Relaxed structures: CuGa3P2Se2

In CuGa3P2Se2, every Ga atom was replaced by Al or In. Each began in the structure of CuGa3P2Se2, and the atoms and the lattice relaxed within its symmetry.

CuGa3P2Se2 (P-4m2), relaxed in r2SCAN (our DFT code):
{"group": "P-4m2", "cell": {"a": 3.885, "c": 11.137}, "sites": [["Cu", "1a", 0, 0, 0], ["Ga", "1d", 0, 0, 0.5], ["Ga", "2f", 0.5, 0.5, 0.2578], ["P", "2g", 0, 0.5, 0.3783], ["Se", "2g", 0, 0.5, 0.8745]]}

CuGa3P2Se2 (P-4m2), relaxed in PBEsol (our DFT code):
{"group": "P-4m2", "cell": {"a": 3.876, "c": 11.063}, "sites": [["Cu", "1a", 0, 0, 0], ["Ga", "1d", 0, 0, 0.5], ["Ga", "2f", 0.5, 0.5, 0.2568], ["P", "2g", 0, 0.5, 0.3778], ["Se", "2g", 0, 0.5, 0.8771]]}

CuGa3P2Se2 (P-4m2), relaxed in MS1 (VASP):
{"group": "P-4m2", "cell": {"a": 3.898, "c": 11.147}, "sites": [["Cu", "1a", 0, 0, 0], ["Ga", "1d", 0, 0, 0.5], ["Ga", "2f", 0.5, 0.5, 0.2581], ["P", "2g", 0, 0.5, 0.3784], ["Se", "2g", 0, 0.5, 0.8754]]}

CuGa3P2Se2 (P-4m2), relaxed in r2SCAN+rVV10 (our DFT code):
{"group": "P-4m2", "cell": {"a": 3.871, "c": 11.093}, "sites": [["Cu", "1a", 0, 0, 0], ["Ga", "1d", 0, 0, 0.5], ["Ga", "2f", 0.5, 0.5, 0.2575], ["P", "2g", 0, 0.5, 0.3781], ["Se", "2g", 0, 0.5, 0.875]]}

CuAl3P2Se2 (P-4m2), relaxed in r2SCAN (our DFT code):
{"group": "P-4m2", "cell": {"a": 3.891, "c": 11.129}, "sites": [["Al", "1d", 0, 0, 0.5], ["Al", "2f", 0.5, 0.5, 0.2558], ["Cu", "1a", 0, 0, 0], ["P", "2g", 0, 0.5, 0.3773], ["Se", "2g", 0, 0.5, 0.873]]}

CuAl3P2Se2 (P-4m2), relaxed in r2SCAN+rVV10 (our DFT code):
{"group": "P-4m2", "cell": {"a": 3.882, "c": 11.091}, "sites": [["Al", "1d", 0, 0, 0.5], ["Al", "2f", 0.5, 0.5, 0.2553], ["Cu", "1a", 0, 0, 0], ["P", "2g", 0, 0.5, 0.377], ["Se", "2g", 0, 0.5, 0.8737]]}

CuIn3P2Se2 (P-4m2), relaxed in PBEsol (our DFT code):
{"group": "P-4m2", "cell": {"a": 4.136, "c": 11.579}, "sites": [["Cu", "1a", 0, 0, 0], ["In", "1d", 0, 0, 0.5], ["In", "2f", 0.5, 0.5, 0.2451], ["P", "2g", 0, 0.5, 0.3721], ["Se", "2g", 0, 0.5, 0.8943]]}

CuIn3P2Se2 (P-4m2), relaxed in MS1 (VASP):
{"group": "P-4m2", "cell": {"a": 4.17, "c": 11.681}, "sites": [["Cu", "1a", 0, 0, 0], ["In", "1d", 0, 0, 0.5], ["In", "2f", 0.5, 0.5, 0.2451], ["P", "2g", 0, 0.5, 0.3722], ["Se", "2g", 0, 0.5, 0.8929]]}

CuIn3P2Se2 (P-4m2), relaxed in r2SCAN+rVV10 (our DFT code):
{"group": "P-4m2", "cell": {"a": 4.141, "c": 11.595}, "sites": [["Cu", "1a", 0, 0, 0], ["In", "1d", 0, 0, 0.5], ["In", "2f", 0.5, 0.5, 0.2454], ["P", "2g", 0, 0.5, 0.3723], ["Se", "2g", 0, 0.5, 0.8925]]}

CuAl3P2Se2 (P-4m2), held on the lattice of CuGa3P2Se2, relaxed in r2SCAN (our DFT code):
{"group": "P-4m2", "cell": {"a": 3.885, "c": 11.137}, "sites": [["Al", "1d", 0, 0, 0.5], ["Al", "2f", 0.5, 0.5, 0.2558], ["Cu", "1a", 0, 0, 0], ["P", "2g", 0, 0.5, 0.3773], ["Se", "2g", 0, 0.5, 0.873]]}

CuAl3P2Se2 (P-4m2), held on the lattice of CuGa3P2Se2, relaxed in PBEsol (our DFT code):
{"group": "P-4m2", "cell": {"a": 3.876, "c": 11.062}, "sites": [["Al", "1d", 0, 0, 0.5], ["Al", "2f", 0.5, 0.5, 0.2546], ["Cu", "1a", 0, 0, 0], ["P", "2g", 0, 0.5, 0.3767], ["Se", "2g", 0, 0.5, 0.8759]]}

CuAl3P2Se2 (P-4m2), held on the lattice of CuGa3P2Se2, relaxed in r2SCAN+rVV10 (our DFT code):
{"group": "P-4m2", "cell": {"a": 3.871, "c": 11.093}, "sites": [["Al", "1d", 0, 0, 0.5], ["Al", "2f", 0.5, 0.5, 0.2552], ["Cu", "1a", 0, 0, 0], ["P", "2g", 0, 0.5, 0.377], ["Se", "2g", 0, 0.5, 0.8738]]}
